Relaxed structures: C2/m Ga2O3(100) on P-4m2 InGaP2(100) [zincblende (110)]

4 cells of Ga2O3(100) on 3 of InGaP2(100), with [001] along [001]; the film is strained by −1.7% and −1.7% in the plane and +2.1% along its normal. The learned potential PET-MAD placed the film on the substrate, for up to three pairs of terminations. DFT then relaxed up to 6 Å on each side of the interface, with the rest of the substrate held and the rest of the film rigid, and the same atoms of each slab alone.

The strained slab of C2/m Ga2O3(100) alone (64 Ga and 96 O atoms), relaxed in r2SCAN+rVV10:
160
Lattice="0 5.7092 0 -11.954 0 0 0 0 35.84" pbc="T T F"
O -11.527 2.704 6.78
O -8.538 2.704 6.78
O -5.55 2.704 6.78
O -2.561 2.704 6.78
O -11.527 5.203 6.76
O -8.538 5.203 6.76
O -5.55 5.203 6.76
O -2.561 5.203 6.76
Ga -10.033 3.956 7.03
Ga -7.044 3.956 7.03
Ga -4.056 3.956 7.03
Ga -1.067 3.956 7.03
Ga -11.527 1.094 7.694
Ga -8.538 1.094 7.694
Ga -5.55 1.094 7.694
Ga -2.561 1.094 7.694
O -10.032 1.083 8.778
O -7.044 1.083 8.778
O -4.055 1.083 8.778
O -1.067 1.083 8.778
O -10.032 3.98 8.927
O -7.044 3.98 8.927
O -4.055 3.98 8.927
O -1.067 3.98 8.927
Ga -11.527 3.948 9.967
Ga -8.538 3.948 9.967
Ga -5.55 3.948 9.967
Ga -2.561 3.948 9.967
Ga -10.032 1.174 10.74
Ga -7.044 1.174 10.74
Ga -4.055 1.174 10.74
Ga -1.067 1.174 10.74
O -11.527 2.372 10.86
O -8.538 2.372 10.86
O -5.55 2.372 10.86
O -2.561 2.372 10.86
O -11.527 5.516 10.938
O -8.538 5.516 10.938
O -5.55 5.516 10.938
O -2.561 5.516 10.938
O -10.032 0.962 12.781
O -7.044 0.962 12.781
O -4.055 0.962 12.781
O -1.067 0.962 12.781
O -10.032 4.083 12.877
O -7.044 4.083 12.877
O -4.055 4.083 12.877
O -1.067 4.083 12.877
Ga -11.527 5.294 12.955
Ga -8.538 5.294 12.955
Ga -5.55 5.294 12.955
Ga -2.561 5.294 12.955
Ga -10.032 2.513 13.809
Ga -7.044 2.513 13.809
Ga -4.055 2.513 13.809
Ga -1.067 2.513 13.809
O -11.527 2.479 14.873
O -8.538 2.479 14.873
O -5.55 2.479 14.873
O -2.561 2.479 14.873
O -11.527 5.427 14.902
O -8.538 5.427 14.902
O -5.55 5.427 14.902
O -2.561 5.427 14.902
Ga -10.032 5.394 15.966
Ga -7.044 5.394 15.966
Ga -4.055 5.394 15.966
Ga -1.067 5.394 15.966
Ga -11.527 2.612 16.819
Ga -8.538 2.612 16.819
Ga -5.55 2.612 16.819
Ga -2.561 2.612 16.819
O -10.032 3.823 16.898
O -7.044 3.823 16.898
O -4.055 3.823 16.898
O -1.067 3.823 16.898
O -10.032 1.235 16.994
O -7.044 1.235 16.994
O -4.055 1.235 16.994
O -1.067 1.235 16.994
O -11.527 2.395 18.846
O -8.538 2.395 18.846
O -5.55 2.395 18.846
O -2.561 2.395 18.846
O -11.527 5.516 18.943
O -8.538 5.516 18.943
O -5.55 5.516 18.943
O -2.561 5.516 18.943
Ga -10.032 1.018 19.021
Ga -7.044 1.018 19.021
Ga -4.055 1.018 19.021
Ga -1.067 1.018 19.021
Ga -11.527 3.946 19.875
Ga -8.538 3.946 19.875
Ga -5.55 3.946 19.875
Ga -2.561 3.946 19.875
O -10.032 3.912 20.939
O -7.044 3.912 20.939
O -4.055 3.912 20.939
O -1.067 3.912 20.939
O -10.032 1.15 20.967
O -7.044 1.15 20.967
O -4.055 1.15 20.967
O -1.067 1.15 20.967
Ga -11.527 1.117 22.031
Ga -8.538 1.117 22.031
Ga -5.55 1.117 22.031
Ga -2.561 1.117 22.031
Ga -10.032 4.045 22.885
Ga -7.044 4.045 22.885
Ga -4.055 4.045 22.885
Ga -1.067 4.045 22.885
O -11.527 5.256 22.963
O -8.538 5.256 22.963
O -5.55 5.256 22.963
O -2.561 5.256 22.963
O -11.527 2.668 23.06
O -8.538 2.668 23.06
O -5.55 2.668 23.06
O -2.561 2.668 23.06
O -10.034 3.827 24.899
O -7.045 3.827 24.899
O -4.057 3.827 24.899
O -1.068 3.827 24.899
O -10.035 1.261 24.969
O -7.046 1.261 24.969
O -4.058 1.261 24.969
O -1.069 1.261 24.969
Ga -11.529 2.459 25.107
Ga -8.54 2.459 25.107
Ga -5.552 2.459 25.107
Ga -2.563 2.459 25.107
Ga -10.032 5.394 25.865
Ga -7.044 5.394 25.865
Ga -4.055 5.394 25.865
Ga -1.067 5.394 25.865
O -11.527 5.363 26.907
O -8.538 5.363 26.907
O -5.55 5.363 26.907
O -2.561 5.363 26.907
O -11.526 2.55 27.068
O -8.537 2.55 27.068
O -5.549 2.55 27.068
O -2.56 2.55 27.068
Ga -10.032 2.54 28.156
Ga -7.043 2.54 28.156
Ga -4.055 2.54 28.156
Ga -1.066 2.54 28.156
Ga -11.528 5.387 28.806
Ga -8.539 5.387 28.806
Ga -5.551 5.387 28.806
Ga -2.562 5.387 28.806
O -10.032 0.927 29.069
O -7.044 0.927 29.069
O -4.055 0.927 29.069
O -1.067 0.927 29.069
O -10.034 4.142 29.088
O -7.045 4.142 29.088
O -4.057 4.142 29.088
O -1.068 4.142 29.088

The interface (82 Ga, 18 In, 96 O and 36 P atoms), relaxed in r2SCAN+rVV10:
232
Lattice="0 5.7092 0 -11.954 0 0 0 0 60.48" pbc="T T F"
P -9.967 3.951 6.868
P -5.983 3.951 6.868
P -1.998 3.951 6.868
In -7.976 5.305 7.435
In -3.991 5.305 7.435
In -0.006 5.305 7.435
P -7.969 1.534 9.008
P -3.984 1.534 9.008
P 0.001 1.534 9.008
Ga -9.96 2.845 8.978
Ga -5.975 2.845 8.978
Ga -1.99 2.845 8.978
P -9.962 4.134 11.008
P -5.978 4.134 11.008
P -1.993 4.134 11.008
In -7.968 5.697 11.04
In -3.984 5.697 11.04
In 0.001 5.697 11.04
P -7.969 1.548 13.009
P -3.985 1.548 13.009
P 0 1.548 13.009
Ga -9.962 2.855 13.009
Ga -5.977 2.855 13.009
Ga -1.992 2.855 13.009
In -7.969 0 15.001
In -3.985 0 15.001
In 0 0 15.001
P -9.962 4.161 15.001
P -5.977 4.161 15.001
P -1.992 4.161 15.001
P -7.969 1.548 16.994
P -3.985 1.548 16.994
P 0 1.548 16.994
Ga -9.962 2.855 16.994
Ga -5.977 2.855 16.994
Ga -1.992 2.855 16.994
In -7.969 0 18.986
In -3.985 0 18.986
In 0 0 18.986
P -9.962 4.161 18.986
P -5.977 4.161 18.986
P -1.992 4.161 18.986
P -7.969 1.548 20.978
P -3.985 1.548 20.978
P 0 1.548 20.978
Ga -9.962 2.855 20.978
Ga -5.977 2.855 20.978
Ga -1.992 2.855 20.978
In -7.969 0 22.971
In -3.985 0 22.971
In 0 0 22.971
P -9.962 4.161 22.971
P -5.977 4.161 22.971
P -1.992 4.161 22.971
Ga -1.985 2.842 24.93
P -11.946 1.546 24.957
P -3.98 1.547 24.958
P -7.964 1.553 24.971
Ga -9.957 2.855 24.976
Ga -5.971 2.852 24.973
P -1.98 4.201 26.889
In -7.96 5.688 26.945
P -9.936 4.168 26.987
P -5.983 4.168 26.98
In -11.899 5.704 26.958
In -4.018 5.696 26.951
Ga -1.976 2.555 28.54
P -7.953 1.532 28.909
P -4.02 1.49 28.943
Ga -5.98 2.742 28.888
Ga -9.928 2.759 28.911
P -11.891 1.494 28.95
O -9.736 2.832 30.943
O -6.162 2.764 30.968
Ga -7.878 1.117 31.233
O -9.5 0.111 31.305
O -6.301 0.061 31.286
Ga -11.035 1.298 31.435
Ga -4.771 1.266 31.407
O -3.311 2.561 31.446
O -0.553 2.568 31.466
O -3.335 5.68 31.467
O -0.501 5.692 31.483
Ga -1.925 1.244 31.735
Ga -9.467 4.198 32.185
Ga -6.359 4.162 32.191
Ga -3.398 4.114 32.394
Ga -0.458 4.124 32.404
O -7.898 1.413 33.194
O -7.914 4.136 33.179
O -10.895 1.374 33.386
O -4.907 1.355 33.369
O -10.86 4.136 33.373
O -4.952 4.121 33.363
O -1.932 4.123 33.484
O -1.927 1.308 33.601
Ga -9.355 1.336 34.347
Ga -6.44 1.331 34.344
Ga -3.48 1.322 34.531
Ga -0.376 1.325 34.536
Ga -7.905 4.236 35.224
Ga -10.863 4.261 35.299
Ga -4.945 4.255 35.295
O -9.354 5.479 35.301
O -6.45 5.473 35.295
O -9.362 2.864 35.43
O -6.443 2.861 35.426
Ga -1.928 4.29 35.355
O -3.467 5.459 35.44
O -0.391 5.461 35.442
O -3.458 2.885 35.504
O -0.399 2.89 35.505
O -10.893 4.029 37.314
O -7.905 4.029 37.314
O -4.916 4.029 37.314
O -1.927 4.029 37.314
O -10.893 1.441 37.41
O -7.905 1.441 37.41
O -4.916 1.441 37.41
O -1.927 1.441 37.41
Ga -9.399 2.652 37.488
Ga -6.41 2.652 37.488
Ga -3.422 2.652 37.488
Ga -0.433 2.652 37.488
Ga -10.893 5.58 38.343
Ga -7.905 5.58 38.343
Ga -4.916 5.58 38.343
Ga -1.927 5.58 38.343
O -9.399 2.784 39.435
O -6.41 2.784 39.435
O -3.422 2.784 39.435
O -0.433 2.784 39.435
O -9.399 5.546 39.407
O -6.41 5.546 39.407
O -3.422 5.546 39.407
O -0.433 5.546 39.407
Ga -10.893 2.751 40.499
Ga -7.904 2.751 40.499
Ga -4.916 2.751 40.499
Ga -1.927 2.751 40.499
O -10.893 1.181 41.431
O -7.904 1.181 41.431
O -4.916 1.181 41.431
O -1.927 1.181 41.431
Ga -9.399 5.679 41.353
Ga -6.41 5.679 41.353
Ga -3.422 5.679 41.353
Ga -0.433 5.679 41.353
O -10.893 4.302 41.528
O -7.905 4.302 41.528
O -4.916 4.302 41.528
O -1.928 4.302 41.528
O -9.399 5.462 43.38
O -6.41 5.462 43.38
O -3.422 5.462 43.38
O -0.433 5.462 43.38
O -9.399 2.874 43.476
O -6.41 2.874 43.476
O -3.422 2.874 43.476
O -0.433 2.874 43.476
Ga -10.893 4.085 43.554
Ga -7.905 4.085 43.554
Ga -4.916 4.085 43.554
Ga -1.927 4.085 43.554
Ga -9.399 1.304 44.408
Ga -6.41 1.304 44.408
Ga -3.422 1.304 44.408
Ga -0.433 1.304 44.408
O -10.893 1.27 45.472
O -7.905 1.27 45.472
O -4.916 1.27 45.472
O -1.928 1.27 45.472
O -10.893 4.218 45.501
O -7.905 4.218 45.501
O -4.916 4.218 45.501
O -1.927 4.218 45.501
Ga -9.399 4.184 46.565
Ga -6.41 4.184 46.565
Ga -3.422 4.184 46.565
Ga -0.433 4.184 46.565
Ga -10.893 1.403 47.419
Ga -7.904 1.403 47.419
Ga -4.916 1.403 47.419
Ga -1.927 1.403 47.419
O -9.399 2.614 47.497
O -6.41 2.614 47.497
O -3.422 2.614 47.497
O -0.433 2.614 47.497
O -9.399 0.026 47.593
O -6.41 0.026 47.593
O -3.422 0.026 47.593
O -0.433 0.026 47.593
O -10.895 1.185 49.433
O -7.906 1.185 49.433
O -4.918 1.185 49.433
O -1.929 1.185 49.433
O -10.895 4.328 49.502
O -7.907 4.328 49.502
O -4.918 4.328 49.502
O -1.93 4.328 49.502
Ga -9.401 5.526 49.641
Ga -6.412 5.526 49.641
Ga -3.424 5.526 49.641
Ga -0.436 5.526 49.641
Ga -10.893 2.752 50.398
Ga -7.905 2.752 50.398
Ga -4.916 2.752 50.398
Ga -1.928 2.752 50.398
O -9.399 2.721 51.441
O -6.41 2.721 51.441
O -3.422 2.721 51.441
O -0.433 2.721 51.441
O -9.398 5.617 51.601
O -6.409 5.617 51.601
O -3.421 5.617 51.601
O -0.432 5.617 51.601
Ga -10.892 5.607 52.69
Ga -7.904 5.607 52.69
Ga -4.915 5.607 52.69
Ga -1.927 5.607 52.69
Ga -9.4 2.745 53.339
Ga -6.411 2.745 53.339
Ga -3.423 2.745 53.339
Ga -0.434 2.745 53.339
O -10.894 1.5 53.622
O -7.906 1.5 53.622
O -4.917 1.5 53.622
O -1.929 1.5 53.622
O -10.893 3.994 53.603
O -7.904 3.994 53.603
O -4.916 3.994 53.603
O -1.927 3.994 53.603
